Relaxed structures from a DFT study of gaseous EtSH; name: ethanethiol

They can include metastable forms and fragments. An ion may have rearranged or come apart. Learned potentials proposed many of the starting structures.

The cation of the molecule with SMILES CCS (2 C, 6 H and 1 S atoms, charge +1, doublet), relaxed in ωB97X-D3(BJ):
9
pbc="F F F"
C -0.857 0.719 -0.154
C 0.109 -0.389 0.234
S 1.683 -0.196 -0.577
H -1.798 0.548 0.371
H -1.061 0.716 -1.226
H -0.48 1.7 0.139
H -0.241 -1.397 -0.037
H 0.334 -0.425 1.311
H 2.312 -1.277 -0.061

The anion of the molecule with SMILES CCS (2 C, 6 H and 1 S atoms, charge -1, doublet), relaxed in ωB97X-D3(BJ):
9
pbc="F F F"
C 0.016 -0.485 -0.92
C 0.756 0.754 -0.563
S -0.689 -0.568 2.831
H -0.776 -0.291 -1.658
H 0.679 -1.238 -1.374
H -0.428 -0.915 -0.018
H 0.85 1.028 0.482
H 1.223 1.371 -1.325
H -1.632 0.344 2.545

The neutral form of the molecule with SMILES C[CH]S (2 C, 5 H and 1 S atoms, doublet), relaxed in ωB97X-D3(BJ):
8
pbc="F F F"
C -0.826 0.203 0.103
C 0.348 -0.712 0.045
S 1.92 -0.173 -0.402
H -1.141 0.532 -0.898
H -0.599 1.106 0.681
H -1.678 -0.292 0.573
H 0.22 -1.786 -0.004
H 1.756 1.123 -0.098

The anion of the molecule with SMILES C[CH]S (2 C, 5 H and 1 S atoms, charge -1, singlet), relaxed in ωB97X-D3(BJ):
8
pbc="F F F"
C -0.891 0.111 0.031
C 0.284 -0.749 -0.385
S 1.712 0.176 -0.777
H -1.172 0.811 -0.767
H -0.71 0.74 0.937
H -1.776 -0.506 0.25
H 0.511 -1.513 0.367
H 2.042 0.931 0.343

The neutral form of the molecule with SMILES [CH2]CS (2 C, 5 H and 1 S atoms, doublet), relaxed in ωB97X-D3(BJ):
8
pbc="F F F"
C -0.948 0.482 0.093
C 0.022 -0.628 0.098
S 1.547 -0.201 -0.847
H -1.509 0.706 -0.806
H -0.951 1.21 0.895
H -0.359 -1.508 -0.426
H 0.312 -0.927 1.104
H 1.884 0.865 -0.112

The cation of the molecule with SMILES [CH2]CS (2 C, 5 H and 1 S atoms, charge +1, singlet), relaxed in ωB97X-D3(BJ):
8
pbc="F F F"
C -0.625 0.532 -0.082
C -0.071 -0.797 0.2
S 1.006 0.232 -0.882
H -1.403 0.63 -0.832
H -0.595 1.301 0.681
H -0.451 -1.653 -0.346
H 0.364 -1.002 1.171
H 1.775 0.757 0.089

The anion of the molecule with SMILES [CH2]CS (2 C, 5 H and 1 S atoms, charge -1, singlet), relaxed in ωB97X-D3(BJ):
8
pbc="F F F"
C -0.853 -0.649 1.142
C 0.282 -0.064 0.781
S 1.176 0.479 -2.86
H -1.559 -1 0.395
H -1.123 -0.8 2.185
H 0.554 0.089 -0.266
H 0.985 0.286 1.535
H 0.537 1.659 -2.913
